Relaxed structures: amorphous SiO2/HfO2 with an oxide layer of 75% Sr and 25% Gd

Each slab has the added oxide between SiO2 below and HfO2 above. Learned potentials melted, quenched and relaxed it. DFT then relaxed only its middle, for up to 12 steps.

A slab (Gd2Hf24O105Si24Sr6), relaxed in r2SCAN:
161
Lattice="10.5 0 0 0 10.5 0 0 0 29" pbc="T T F"
O 5.556 5.339 5.157
O 2.915 6.08 5.184
O 3.831 10.454 5.197
O 4.749 7.971 5.278
O 6.627 9.704 5.301
O 1.243 9.675 5.431
O 7.293 3.114 5.709
Si 4.431 6.442 5.663
O 9.223 9.119 5.699
Si 5.069 9.499 5.736
O 1.045 4.351 5.818
O 0.517 7.113 5.816
Si 2.395 0.167 5.995
O 1.891 1.73 6.05
O 9.864 2.401 6.121
Si 1.555 5.878 6.074
Si 6.113 4.17 6.156
Si 0.204 8.68 6.208
Si 7.862 9.688 6.377
Si 0.844 2.901 6.554
O 4.822 3.277 6.628
Si 8.362 2.306 6.687
O 8.015 0.734 6.866
O 4.457 6.346 7.277
O 5.171 9.845 7.335
O 6.718 4.893 7.494
O 2.683 10.059 7.482
O 7.599 8.615 7.592
O 1.917 5.953 7.655
O 0.293 8.938 7.815
Si 4.509 2.993 8.208
O 8.348 3.036 8.158
O 0.941 3.118 8.168
Si 3.371 5.82 8.339
Si 4.021 10.445 8.317
O 3.85 1.557 8.407
Si 7.117 3.914 8.738
O 3.652 4.265 8.757
O 5.866 2.896 9.036
Si 7.777 8.479 9.205
O 9.949 5.123 9.325
Si 0.23 9.044 9.403
Si 0.321 3.81 9.52
O 3.322 6.461 9.787
O 9.378 8.176 9.758
O 7.504 9.94 9.845
O 0.079 0.046 9.943
O 7.045 7.267 9.883
O 4.273 10.122 9.894
O 1.572 8.45 10.064
O 10.008 2.604 10.234
O 7.24 4.542 10.204
O 1.485 4.184 10.634
Gd 8.643 6.052 10.79
Si 2.473 7.372 10.833
Si 10.249 1.225 11.016
Si 4.549 0.582 11.236
Sr 4.396 4.232 11.242
O 3.798 1.968 11.349
Si 7.471 0.011 11.352
O 6.14 0.895 11.437
O 3.754 7.882 11.621
O 8.731 0.969 11.652
O 1.468 6.528 11.778
Si 1.322 4.89 12.134
O 0.651 1.375 12.305
O 7.551 9.37 12.501
O 4.188 10.207 12.591
O 10.334 4.914 12.831
O 2.596 4.335 12.917
O 8.063 6.812 12.912
Si 4.159 8.624 12.989
O 5.579 7.958 13.436
Si 7.197 8.091 13.441
Sr 2.66 1.894 13.625
Sr 9.381 2.269 13.81
O 2.972 8.365 14
Gd 9.93 6.803 14.341
O 7.763 8.203 14.976
O 0.417 8.645 15.074
O 8.893 0.388 15.317
O 0.771 1.682 15.313
O 1.396 6.085 15.469
O 4.133 2.265 15.576
O 7.295 3.184 15.74
Hf 2.304 7.944 15.776
O 5.759 10.435 15.925
Hf 0.236 10.425 16.083
O 9.541 5.821 16.328
O 4.126 7.739 16.443
Hf 7.602 9.778 16.38
Hf 5.778 2.09 16.517
O 2.445 9.878 16.568
Sr 6.995 5.489 16.738
Si 0.594 5.852 16.896
Sr 9.3 2.836 17.192
Sr 2.55 2 17.415
Hf 4.406 9.449 17.373
O 9.377 9.425 17.453
O 7.402 0.964 17.649
O 5.33 3.949 17.709
O 0.921 4.469 17.696
O 1.174 7.178 17.714
O 6.41 8.503 17.782
O 0.305 1.008 17.876
O 4.894 0.96 18.21
O 8.243 4.524 18.695
O 3.404 8.735 18.958
Hf 9.686 10.455 19.159
Hf 6.542 0.893 19.52
O 3.104 3.292 19.455
Hf 4.702 4.458 19.467
O 3.071 5.896 19.581
Hf 1.908 7.715 19.645
O 8.497 1.732 19.672
Hf 1.518 4.483 19.698
Hf 6.591 8.136 19.731
O 7.981 9.586 19.771
O 5.839 6.196 20.097
O 0.543 9.369 20.092
O 6.017 2.822 20.191
O 0.041 3.138 20.188
O 0.518 6.174 20.25
O 5.54 9.692 20.232
Hf 8.449 3.602 20.283
O 1.79 0.917 21.833
O 7.04 0.917 21.831
O 1.791 4.418 21.835
O 7.041 4.419 21.832
O 1.794 7.912 21.837
O 7.042 7.915 21.833
O 4.514 0.925 22.026
O 9.763 0.916 22.025
O 4.512 4.428 22.029
O 9.764 4.42 22.029
O 4.514 7.923 22.028
O 9.765 7.917 22.028
Hf 0.379 2.669 22.315
Hf 5.628 2.676 22.314
Hf 0.383 6.169 22.32
Hf 5.631 6.175 22.317
Hf 0.379 9.668 22.315
Hf 5.629 9.673 22.314
Hf 3.043 0.924 23.417
Hf 8.291 0.917 23.415
Hf 3.043 4.424 23.421
Hf 8.294 4.418 23.418
Hf 3.046 7.922 23.422
Hf 8.295 7.917 23.418
O 1.747 2.674 23.791
O 4.19 2.675 23.841
O 6.997 2.672 23.789
O 9.439 2.666 23.838
O 1.752 6.168 23.796
O 4.195 6.176 23.848
O 7.002 6.169 23.791
O 9.444 6.169 23.846
O 1.748 9.674 23.79
O 4.189 9.675 23.839
O 6.996 9.672 23.789
O 9.439 9.667 23.84

A slab (Gd2Hf24O105Si24Sr6), relaxed in r2SCAN:
161
Lattice="10.5 0 0 0 10.5 0 0 0 29" pbc="T T F"
O 7.792 6.409 5.234
O 9.318 0.576 5.348
O 5.131 6.697 5.342
O 4.4 3.028 5.424
O 6.5 4.325 5.387
O 0.735 9.336 5.372
O 9.634 3.344 5.518
O 1.735 3.892 5.609
O 2.828 7.731 5.631
O 7.236 1.981 5.673
O 10.344 5.91 5.725
Si 6.416 5.857 5.809
Si 8.843 1.992 6.008
Si 5.953 2.95 5.989
O 9.013 8.357 5.988
Si 0.259 4.372 6.129
Si 9.833 9.723 6.084
Si 9.035 6.769 6.19
Si 2.049 9.017 6.229
Si 3.193 3.701 6.338
O 2.794 10.474 6.337
Si 3.943 6.858 6.445
O 3.531 5.275 6.819
O 6.294 5.914 7.438
O 3.059 2.506 7.46
O 9.304 1.963 7.577
O 5.747 2.725 7.578
Si 2.815 0.906 7.689
O 4.352 7.884 7.681
O 1.593 8.544 7.712
O 9.842 10.011 7.684
O 0.318 4.396 7.756
O 8.743 6.346 7.762
Si 10.226 0.905 8.411
O 1.346 0.961 8.38
Si 7.461 5.685 8.54
O 3.918 0.04 8.575
O 7.516 4.09 8.857
Si 4.26 8.957 8.93
O 1.73 6.348 8.993
Si 6.197 3.056 9.096
Si 0.979 4.89 9.144
Si 1.638 7.931 9.162
O 2.237 3.999 9.682
O 5.665 8.818 9.709
O 4.844 3.579 9.821
O 7.027 6.463 9.925
O 3.017 8.441 9.878
O 9.919 1.048 9.971
O 6.742 1.805 9.975
O 0.394 8.332 10.086
O 10.37 5.077 10.239
O 8.226 8.716 10.331
Si 6.788 7.981 10.529
Si 3.51 3.896 10.713
Si 9.632 8.449 11.108
Si 9.865 0.905 11.566
Si 6.865 1.848 11.628
O 3.78 5.191 11.616
O 2.997 2.696 11.765
Sr 1.583 6.267 11.849
Sr 9.039 4.28 11.895
O 8.473 1.609 11.981
O 9.921 9.838 11.962
O 6.607 3.339 12.113
O 9.627 7.245 12.14
O 6.358 7.977 12.118
O 6.002 0.637 12.293
O 0.504 1.722 12.408
Si 1.743 2.816 12.814
O 0.985 4.217 12.892
Sr 5.657 5.173 13.225
Hf 5.977 9.527 13.382
O 3.945 9.43 13.551
O 1.815 7.614 13.724
O 8.19 5.026 13.997
O 7.8 9.971 14.057
O 1.335 10.165 14.084
Si 2.47 9 14.153
Sr 9.904 8.374 14.263
O 2.184 2.401 14.355
O 8.791 2.422 14.966
Gd 0.298 1.314 15.092
Si 8.733 4.114 15.163
Sr 3.938 0.847 15.49
O 6.108 1.961 15.5
O 4.785 4.56 15.47
Hf 7.571 0.618 15.702
O 5.86 9.7 15.678
O 2.754 8.985 15.754
O 10.224 4.305 15.853
Sr 2.349 4.338 16.054
O 9.617 10.178 16.06
O 7.82 4.428 16.553
Hf 5.798 3.578 16.744
O 0.503 2.179 17.278
O 4.197 2.523 17.395
O 0.607 7.598 17.373
O 7.717 7.788 17.424
O 7.823 2.159 17.512
O 4.283 7.582 17.489
O 7.615 10.172 17.517
Hf 9.428 3.409 17.637
Hf 2.49 8.725 17.633
Hf 5.933 8.913 17.702
Hf 9.479 9.056 17.848
O 3.769 10.262 17.868
O 1.015 10.005 18.118
O 5.651 5.052 18.339
O 2.422 5.387 18.374
O 9.738 5.078 18.675
Gd 7.656 6.165 18.853
Hf 4.291 1.334 19.021
Hf 4.207 6.267 18.982
Hf 0.73 6.4 18.999
Hf 7.574 0.996 19.114
Hf 0.622 1.168 19.076
O 5.868 10.362 19.152
O 9.368 10.451 19.27
O 2.423 2.023 19.536
O 5.997 2.371 19.546
O 9.5 2.465 19.502
O 5.891 7.578 19.466
O 2.445 7.69 19.503
O 9.55 7.659 19.483
O 0.706 6.432 21.15
O 4.207 6.433 21.149
O 0.706 1.18 21.158
O 4.203 1.181 21.158
O 7.704 1.182 21.159
O 7.708 6.433 21.151
O 0.706 3.707 21.348
O 4.203 3.707 21.345
O 7.705 3.709 21.347
O 0.706 8.959 21.347
O 4.211 8.96 21.346
O 7.709 8.962 21.344
Hf 2.454 2.59 21.64
Hf 5.953 2.593 21.637
Hf 9.454 2.592 21.639
Hf 2.458 7.844 21.63
Hf 5.959 7.844 21.631
Hf 9.456 7.844 21.633
Hf 0.707 5.18 22.735
Hf 4.205 5.18 22.733
Hf 7.706 5.181 22.735
Hf 0.706 10.427 22.741
Hf 4.208 10.428 22.74
Hf 7.708 10.428 22.741
O 2.454 1.221 23.116
O 5.951 1.225 23.113
O 9.458 1.223 23.113
O 2.455 6.473 23.102
O 5.956 6.476 23.105
O 9.459 6.474 23.107
O 2.456 4.031 23.165
O 5.954 4.035 23.159
O 9.455 4.033 23.162
O 2.459 9.278 23.16
O 5.961 9.281 23.162
O 9.454 9.279 23.165

A slab (Gd2Hf24O105Si24Sr6), relaxed in r2SCAN:
161
Lattice="10.5 0 0 0 10.5 0 0 0 29" pbc="T T F"
O 3.676 7.601 5.285
O 3.082 10.198 5.418
O 5.307 5.463 5.5
O 2.122 2.226 5.581
O 2.661 4.949 5.575
O 0.123 4.007 5.777
O 5.762 9.239 5.792
Si 3.829 6.07 5.882
O 0.396 0.261 6.009
O 7.866 4.524 6.034
O 7.292 7.121 6.025
Si 4.127 9.036 5.964
O 8.884 2.026 6.135
Si 1.704 3.715 6.138
O 8.358 9.813 6.088
Si 1.979 0.696 6.157
Si 6.698 5.622 6.381
Si 9.169 3.607 6.459
Si 7.172 8.71 6.457
Si 9.377 0.523 6.587
O 3.804 6.419 7.465
O 4.008 9.13 7.58
O 1.901 3.538 7.741
O 2.336 0.606 7.752
O 6.119 5.39 7.933
O 9.402 3.874 8.044
O 7.287 8.563 8.091
O 9.405 0.626 8.214
O 8.967 6.445 8.328
Si 3.455 10.267 8.576
Si 4.685 5.792 8.656
Si 9.754 5.168 8.949
O 0.86 5.498 9.001
Si 8.414 7.812 9.002
O 4.608 0.813 9.099
Si 2.038 4.271 9.147
O 3.593 4.746 9.283
Si 8.648 1.084 9.593
O 9.699 8.65 9.573
O 7.102 0.556 9.706
O 8.467 2.625 9.948
O 4.869 6.832 9.886
O 2.83 9.544 9.855
Si 5.692 1.217 10.202
O 7.764 7.22 10.381
O 5.664 2.805 10.454
O 1.704 3.496 10.5
O 9.365 4.918 10.492
Sr 1.822 7.223 10.566
O 9.633 0.491 10.716
Si 9.871 9.442 11.054
Si 8.624 3.638 11.206
Si 4.897 6.932 11.537
O 5.218 0.509 11.636
O 0.726 8.966 11.736
O 7.233 4.094 11.839
O 1.349 1.144 11.902
Si 5.54 3.728 11.863
Si 7.71 7.74 11.916
O 3.846 3.438 12.04
Si 2.323 3.94 12.002
O 8.547 9.122 11.954
Gd 2.75 10.084 11.963
O 5.233 5.431 12.096
O 3.656 7.787 12.105
O 6.101 7.936 12.079
O 2.044 5.489 12.227
O 9.602 2.916 12.264
Si 0.355 2.019 12.81
Si 5.306 1.054 13.199
O 5.783 2.63 13.203
O 1.475 3.21 13.248
O 8.18 6.947 13.215
O 3.832 0.716 13.816
O 10.372 1.14 14.072
O 6.294 0.223 14.193
Sr 5.6 7.871 14.513
Sr 1.451 5.347 14.84
Si 8.478 6.827 14.882
O 10.031 6.641 15.096
Sr 8.495 0.365 15.312
Sr 5.606 4.267 15.254
O 7.309 5.812 15.319
Sr 1.875 1.309 15.393
O 3.886 6.282 15.591
O 7.878 8.271 15.62
O 0.665 3.23 16.039
Gd 5.097 0.698 16.113
O 4.12 9.165 16.056
O 3.873 2.623 16.197
O 6.947 2.164 16.448
Hf 3.778 7.523 17.055
O 5.764 7.123 17.517
O 6.307 9.926 17.536
O 1.819 7.192 17.578
O 1.722 9.929 17.567
Hf 7.48 8.2 17.715
O 9.167 9.727 17.694
O 9.065 4.472 17.806
O 2.176 4.589 17.798
O 9.259 7.193 17.802
Hf 0.365 3.406 17.881
O 5.634 4.169 17.882
Hf 7.542 3.103 18.084
Hf 3.674 3.223 18.077
Hf 0.335 8.424 18.144
O 9.449 1.976 18.28
O 4.295 1.294 18.5
O 1.88 2.131 18.609
O 3.878 6.777 19.119
Hf 2.321 0.286 19.201
Hf 5.66 5.742 19.236
Hf 5.708 0.105 19.325
Hf 8.962 0.371 19.316
O 7.175 1.539 19.323
Hf 9.12 5.827 19.333
Hf 2.068 5.899 19.336
O 7.358 6.875 19.392
O 0.402 7.093 19.691
O 0.387 9.88 19.746
O 3.899 4.33 19.825
O 7.412 4.385 19.798
O 0.387 4.502 19.758
O 7.451 9.494 19.775
O 3.921 9.629 19.784
O 2.153 0.316 21.421
O 5.653 0.319 21.415
O 9.144 0.318 21.417
O 2.155 5.568 21.425
O 5.657 5.571 21.427
O 9.146 5.569 21.429
O 2.157 3.039 21.614
O 5.654 3.042 21.619
O 9.152 3.042 21.617
O 2.156 8.289 21.616
O 5.659 8.289 21.62
O 9.155 8.289 21.616
Hf 0.406 4.156 21.906
Hf 3.906 4.155 21.907
Hf 7.403 4.159 21.91
Hf 0.405 9.404 21.902
Hf 3.908 9.403 21.9
Hf 7.405 9.405 21.901
Hf 2.155 1.566 23.004
Hf 5.654 1.565 23.003
Hf 9.151 1.568 23.003
Hf 2.156 6.819 23.008
Hf 5.657 6.818 23.013
Hf 9.155 6.819 23.012
O 0.398 0.271 23.373
O 3.907 0.269 23.373
O 7.4 0.272 23.375
O 0.406 2.712 23.426
O 3.902 2.711 23.433
O 7.403 2.714 23.433
O 0.406 5.522 23.38
O 3.906 5.521 23.382
O 7.402 5.522 23.391
O 0.406 7.964 23.431
O 3.906 7.963 23.431
O 7.408 7.967 23.435

A slab (Gd2Hf24O105Si24Sr6), relaxed in r2SCAN:
161
Lattice="10.5 0 0 0 10.5 0 0 0 29" pbc="T T F"
O 2.317 4.683 5.137
O 4.77 3.497 5.33
O 10.159 4.002 5.299
O 4.715 6.122 5.408
O 7.372 3.883 5.689
Si 3.841 4.795 5.729
O 1.594 2.268 5.911
Si 1.159 3.825 5.926
O 6.919 7.622 5.941
O 6.469 1.469 6.163
Si 6.066 3.047 6.214
O 2.811 0.039 6.283
Si 8.874 3.632 6.251
O 8.157 9.908 6.284
Si 5.41 7.195 6.418
O 8.982 2.022 6.544
O 4.389 8.449 6.486
O 9.612 7.793 6.698
Si 7.846 0.887 6.84
Si 8.081 8.376 6.825
Si 2.26 1.358 7.06
Si 3.17 9.232 7.177
O 3.602 4.779 7.329
O 1.856 8.238 7.343
O 1.033 4.197 7.512
O 8.996 4.578 7.574
O 5.712 3.369 7.785
Si 0.318 7.854 7.819
O 3.384 2.216 7.872
O 5.585 6.609 7.933
O 1.217 0.791 8.162
Si 4.162 3.597 8.271
O 7.768 0.681 8.426
Si 10.361 4.846 8.426
O 7.567 8.204 8.384
O 0.245 6.421 8.592
O 3.718 9.927 8.553
O 10.392 9.069 8.795
Si 6.302 7.515 9.089
Si 0.461 10.492 9.321
O 4.064 3.762 9.843
O 5.473 8.644 9.821
O 9.863 1.024 9.882
Si 8.228 1.144 9.913
O 10.312 4.133 9.889
Si 4.504 9.935 10.003
O 8.03 2.789 10.195
O 6.79 6.478 10.176
O 5.108 0.828 10.389
O 1.206 10.087 10.697
Si 9.118 3.756 10.927
O 3.758 5.938 11.112
O 7.8 0.405 11.248
Si 4.41 4.468 11.219
O 3.591 9.417 11.299
O 8.56 5.215 11.403
O 6.001 4.473 11.548
Si 7.029 5.755 11.556
O 1.747 7.587 11.736
Si 2.078 9.226 11.753
Sr 6.081 1.726 12.287
Si 2.796 6.471 12.302
O 9.508 3.126 12.382
O 3.85 3.605 12.488
Sr 9.809 0.504 12.767
O 1.819 5.193 12.767
O 6.933 6.709 12.833
O 1.533 9.684 13.183
Sr 10.095 6.572 13.283
Si 2.539 3.846 13.482
O 3.72 6.871 13.532
O 1.688 2.53 13.609
Si 8.751 3.25 13.925
O 7.553 4.344 13.942
O 8.034 1.796 14.052
O 9.567 8.779 14.344
Hf 6.852 6.11 14.734
O 9.893 3.557 15.016
O 2.999 4.337 14.994
O 1.276 7.194 15.01
Hf 0.922 9.367 15.12
O 10.444 0.601 15.264
O 8.77 6.327 15.338
Hf 3.104 6.636 15.453
O 6.752 7.988 15.47
O 2.601 0.225 15.589
Gd 1.323 2.176 15.795
O 5.188 5.748 15.853
Hf 8.648 8.218 16.105
O 3.58 8.395 16.123
Sr 8.317 1.466 16.487
O 10.441 8.858 16.835
Si 3.4 9.912 16.756
Hf 4.27 4.212 16.947
Sr 10.469 5.227 16.978
O 6.1 3.264 17.285
O 2.834 5.708 17.255
O 4.87 10.215 17.329
O 2.871 2.85 17.48
O 7.802 9.669 17.462
O 10.297 2.69 17.582
Gd 5.886 8.138 17.609
O 8.027 6.887 17.808
O 2.303 9.899 17.964
O 0.829 7.018 18.425
Hf 0.58 9.046 18.753
O 4.47 4.453 18.933
O 4.234 7.574 18.856
O 9.971 0.363 19.069
Hf 6.188 3.257 19.245
O 9.574 4.614 19.315
Hf 2.589 6.634 19.304
O 7.736 1.756 19.448
Hf 9.963 2.497 19.439
Hf 8.161 9.996 19.449
Hf 2.987 3.081 19.543
Hf 8.576 6.3 19.602
O 9.342 8.369 19.695
Sr 4.186 9.942 19.723
O 4.708 1.989 19.751
O 6.636 8.774 19.937
O 1.377 1.922 19.996
O 1.963 4.82 20.015
O 6.976 5.029 20.017
O 1.903 8.462 20.141
O 8.212 3.249 21.68
O 2.961 3.252 21.676
O 8.208 6.748 21.678
O 2.956 6.76 21.674
O 8.214 10.244 21.68
O 2.963 10.251 21.672
O 0.435 3.252 21.868
O 5.688 3.251 21.873
O 0.432 6.753 21.868
O 5.683 6.751 21.87
O 0.437 10.251 21.867
O 5.688 10.25 21.873
Hf 1.553 1.502 22.157
Hf 6.803 1.5 22.166
Hf 1.55 5.004 22.159
Hf 6.8 5.002 22.164
Hf 1.552 8.502 22.156
Hf 6.801 8.5 22.163
Hf 4.216 3.25 23.26
Hf 9.468 3.249 23.261
Hf 4.213 6.752 23.259
Hf 9.466 6.75 23.26
Hf 4.216 10.249 23.258
Hf 9.471 10.248 23.259
O 2.924 1.503 23.629
O 8.177 1.502 23.635
O 2.921 5.006 23.63
O 8.174 5.002 23.634
O 2.923 8.507 23.63
O 8.174 8.499 23.636
O 0.117 1.499 23.681
O 5.365 1.5 23.686
O 0.115 5.001 23.683
O 5.361 5.001 23.686
O 0.117 8.501 23.683
O 5.364 8.498 23.686

A slab (Gd2Hf24O105Si24Sr6), relaxed in r2SCAN:
161
Lattice="10.5 0 0 0 10.5 0 0 0 29" pbc="T T F"
O 1.498 8.148 5.103
O 4.139 8.991 5.232
O 9.318 9.075 5.205
O 3.448 6.298 5.523
O 6.758 9.815 5.472
Si 2.994 7.885 5.706
Si 0.307 8.926 5.894
O 0.81 10.486 5.997
Si 8.231 9.89 6.131
Si 5.265 9.789 6.159
O 5.073 0.924 6.333
O 8.931 0.849 6.522
O 4.364 3.748 6.563
O 0.397 2.699 6.775
Si 3.603 5.219 6.783
Si 0.012 1.104 6.885
Si 4.455 2.186 7.17
O 2.082 4.79 7.214
O 2.825 8.132 7.313
O 10.45 8.149 7.312
O 2.952 1.601 7.368
O 5.263 8.869 7.536
O 8.076 9.159 7.564
Si 1.056 3.74 7.884
O 4.382 6.175 7.891
O 8.307 6.559 7.983
Si 9.045 8.014 8.142
Si 4.171 7.804 8.172
O 0.596 0.721 8.383
O 5.297 2.321 8.569
Si 2.056 1.378 8.701
O 6.665 4.502 8.684
O 10.365 4.466 8.69
O 1.842 2.954 9.12
Si 7.508 5.791 9.255
Si 6.238 3.185 9.606
O 4.037 7.961 9.729
O 9.249 8.311 9.694
O 2.762 0.611 9.92
O 7.591 2.285 9.939
Si 10.207 5.16 10.13
O 1.246 9.033 10.065
O 0.522 6.547 10.227
O 8.633 5.263 10.33
O 6.71 6.796 10.268
Si 0.075 8.059 10.563
O 5.432 3.595 10.926
Si 2.094 10.04 10.972
O 8.896 0.166 11.195
Si 8.085 1.568 11.332
Sr 3.063 3.936 11.277
O 0.387 4.279 11.28
Si 3.885 7.691 11.336
O 3.227 9.178 11.718
O 3.237 6.319 11.758
Si 6.746 7.21 11.901
O 5.311 8.013 12.05
O 1.264 0.289 12.123
O 10.208 8.442 12.085
O 9.038 2.64 12.154
O 7.654 8.541 12.203
O 6.812 1.343 12.256
Si 8.952 9.508 12.384
Si 10.337 3.479 12.593
O 3.458 1.634 12.694
Gd 5.075 0.1 12.799
O 1.216 2.722 12.912
O 6.936 6.035 12.954
Si 1.951 1.308 13.225
Sr 6.361 3.575 13.449
O 10.006 4.403 13.823
O 9.094 10.109 13.836
O 3.828 9.615 14.276
O 5.552 1.343 14.601
O 1.804 0.885 14.748
O 0.581 6.43 15.083
Sr 0.35 8.831 15.213
Si 0.035 4.941 15.325
O 4.893 7.287 15.274
Sr 3.114 5.741 15.368
Si 4.17 8.676 15.528
Sr 7.61 0.474 15.615
Sr 7.255 6.625 15.644
O 5.355 4.246 15.72
Gd 3.762 1.098 15.827
O 1.346 4.096 15.907
O 9.11 4.675 16.099
O 8.606 8.749 16.326
O 5.288 9.657 16.285
O 2.729 8.565 16.354
O 3.611 2.679 17.513
O 7.219 2.705 17.594
Hf 5.46 3.931 17.628
O 0.059 2.657 17.8
O 3.526 5.225 17.775
O 7.123 5.245 17.836
O 3.595 0.102 17.945
O 0.321 7.973 17.897
O 0.222 10.396 17.901
O 7.274 0.035 17.999
Hf 1.77 3.857 17.992
Hf 8.935 3.937 18.048
O 0.193 5.178 18.044
Hf 9.024 9.111 18.211
O 6.8 7.947 18.346
Hf 2.03 9.083 18.347
Hf 5.49 9.405 18.258
O 4.047 8.089 18.648
Hf 0.124 1.3 19.369
Hf 3.652 1.468 19.417
Hf 7.178 1.472 19.402
O 5.393 2.561 19.375
Hf 0.203 6.576 19.426
O 1.903 2.459 19.497
Hf 3.555 6.342 19.46
Hf 7.263 6.396 19.471
O 8.88 2.492 19.598
O 8.956 7.623 19.584
O 1.923 7.631 19.737
O 8.872 5.132 19.84
O 5.398 5.477 19.85
O 5.413 0.039 19.919
O 1.928 5.108 19.869
O 1.925 10.441 19.904
O 8.969 10.466 19.898
O 0.168 1.141 21.544
O 3.653 1.134 21.538
O 7.173 1.136 21.544
O 0.169 6.39 21.539
O 3.669 6.386 21.542
O 7.151 6.389 21.544
O 0.163 3.867 21.741
O 3.662 3.857 21.725
O 7.157 3.863 21.731
O 0.168 9.113 21.731
O 3.666 9.109 21.733
O 7.169 9.113 21.741
Hf 1.916 4.98 22.022
Hf 5.408 4.983 22.026
Hf 8.91 4.978 22.024
Hf 1.916 10.231 22.024
Hf 5.415 10.224 22.023
Hf 8.919 10.232 22.03
Hf 0.164 2.394 23.128
Hf 3.66 2.393 23.12
Hf 7.16 2.397 23.122
Hf 0.168 7.647 23.122
Hf 3.665 7.643 23.126
Hf 7.164 7.642 23.128
O 1.912 1.103 23.5
O 5.41 1.102 23.486
O 8.918 1.104 23.501
O 8.906 3.544 23.55
O 1.917 6.353 23.494
O 5.41 6.351 23.504
O 8.913 6.353 23.49
O 1.917 3.545 23.55
O 5.407 3.543 23.55
O 1.915 8.795 23.552
O 5.414 8.793 23.553
O 8.92 8.793 23.553

A slab (Gd2Hf24O105Si24Sr6), relaxed in r2SCAN:
161
Lattice="10.5 0 0 0 10.5 0 0 0 29" pbc="T T F"
O 9.98 6.447 5.114
O 8.835 9.25 5.135
O 8.344 1.584 5.542
O 1.002 4.284 5.461
Si 9.176 7.733 5.753
O 4.013 0.08 5.916
O 3.7 4.014 5.878
O 8.813 4.104 5.856
O 7.734 7.048 5.945
O 5.351 8.254 5.909
O 2.123 1.965 5.981
Si 10.143 5.045 5.955
Si 8.335 0.041 6.064
O 6.27 3.27 6.126
Si 2.203 3.553 6.286
O 1.362 9.98 6.34
Si 7.845 2.907 6.377
O 6.756 10.362 6.403
O 5.545 5.747 6.496
Si 5.262 9.753 6.532
Si 2.582 0.539 6.569
Si 6.294 7.138 6.626
Si 5.084 4.227 6.694
O 10.095 8.07 7.05
O 9.394 0.018 7.319
Si 0.196 9.522 7.405
O 10.331 5.324 7.557
O 1.98 3.914 7.874
O 7.871 2.614 7.992
O 4.989 9.603 8.119
O 2.798 0.661 8.168
O 6.611 7.559 8.173
O 4.756 4.007 8.264
Si 0.583 4.335 8.604
O 10.26 2.956 8.777
O 0.914 9.46 8.854
Si 6.153 8.832 8.993
O 7.378 9.854 9.285
Si 8.713 2.864 9.358
Si 2.119 0.003 9.506
O 6.28 5.557 9.629
Si 5.027 4.566 9.74
O 8.461 4.32 10.04
O 0.786 5.105 10.018
O 3.209 9.56 10.3
O 8.084 1.708 10.355
O 5.503 8.352 10.395
O 3.811 5.372 10.502
Si 7.256 0.29 10.617
O 1.583 0.966 10.636
Si 7.576 5.575 10.614
O 5.44 3.371 10.797
O 8.259 6.985 10.796
O 5.589 0.385 10.877
Sr 10.464 7.682 11.037
Si 4.632 9.557 11.071
O 10.414 3.02 11.558
Si 0.516 4.482 11.557
O 7.916 10.145 11.909
O 6.954 5.135 12.093
Si 3.389 5.319 12.079
O 2.111 4.289 12.171
Si 5.918 3.851 12.291
O 10.412 5.672 12.399
O 4.505 9.109 12.605
Gd 1.603 1.844 12.66
O 3.102 6.788 12.743
O 4.564 4.583 12.949
Sr 8.595 1.715 13.072
Sr 7.401 8.006 13.097
O 6.534 2.888 13.359
O 9.918 8.079 13.391
Si 3.958 7.952 13.646
O 0.636 10.494 13.689
O 0.067 2.899 14.087
O 2.969 1.263 14.282
Si 10.161 9.353 14.316
O 5.222 7.266 14.362
O 8.73 10.071 14.643
O 3.048 8.757 14.718
Sr 10.44 5.827 14.815
Sr 5.997 4.989 15.125
O 8.086 6.262 15.307
Hf 2.101 0.002 15.391
Si 10.219 2.565 15.603
O 0.405 8.975 15.729
O 8.661 2.037 15.805
O 0.787 1.501 16.239
O 10.37 3.887 16.544
Hf 8.407 10.469 16.638
O 7.304 8.825 16.661
O 6.07 3.411 16.994
Sr 4.567 8.335 17.028
Hf 7.955 7.013 17.077
O 2.531 9.866 17.312
O 2.412 7.145 17.441
O 2.787 4.2 17.536
O 6.096 6.404 17.485
O 6.971 0.943 17.591
O 9.943 6.878 17.558
O 2.918 1.77 17.755
Hf 7.942 2.975 17.814
Hf 0.969 8.432 17.817
O 9.653 9.662 17.919
Hf 1.15 2.954 17.97
Hf 4.41 3.144 18.041
O 9.643 1.885 18.247
O 8.198 4.925 18.349
O 4.726 9.985 18.916
Hf 2.946 0.346 19.141
O 0.711 4.579 19.101
Gd 2.723 5.835 19.162
O 4.707 4.615 19.284
Hf 9.792 5.926 19.376
Hf 6.143 5.962 19.446
O 1.208 9.8 19.372
Hf 9.981 0.364 19.538
Hf 6.358 0.565 19.503
O 7.48 2.473 19.639
O 1.165 1.858 19.717
O 4.587 1.919 19.691
O 7.976 7.071 19.654
O 4.637 7.214 19.689
O 0.86 7.266 19.666
O 8.099 10.412 19.935
O 2.767 3.908 21.3
O 6.272 3.912 21.302
O 9.768 3.909 21.296
O 2.782 9.162 21.307
O 6.278 9.163 21.312
O 9.773 9.158 21.309
O 2.773 1.385 21.497
O 6.274 1.389 21.503
O 9.773 1.384 21.491
O 2.773 6.638 21.494
O 6.273 6.639 21.502
O 9.773 6.637 21.495
Hf 1.022 2.503 21.781
Hf 4.522 2.504 21.788
Hf 8.025 2.504 21.785
Hf 1.024 7.754 21.79
Hf 4.525 7.755 21.794
Hf 8.025 7.757 21.795
Hf 2.77 5.168 22.881
Hf 6.272 5.169 22.886
Hf 9.771 5.167 22.879
Hf 2.775 10.42 22.889
Hf 6.275 10.421 22.893
Hf 9.775 10.422 22.887
O 1.02 3.878 23.25
O 1.021 1.071 23.312
O 4.521 1.071 23.317
O 8.028 1.072 23.314
O 4.521 3.878 23.255
O 8.022 3.88 23.253
O 1.022 6.318 23.31
O 4.519 6.317 23.317
O 8.024 6.319 23.314
O 1.027 9.129 23.258
O 4.525 9.131 23.263
O 8.025 9.13 23.267
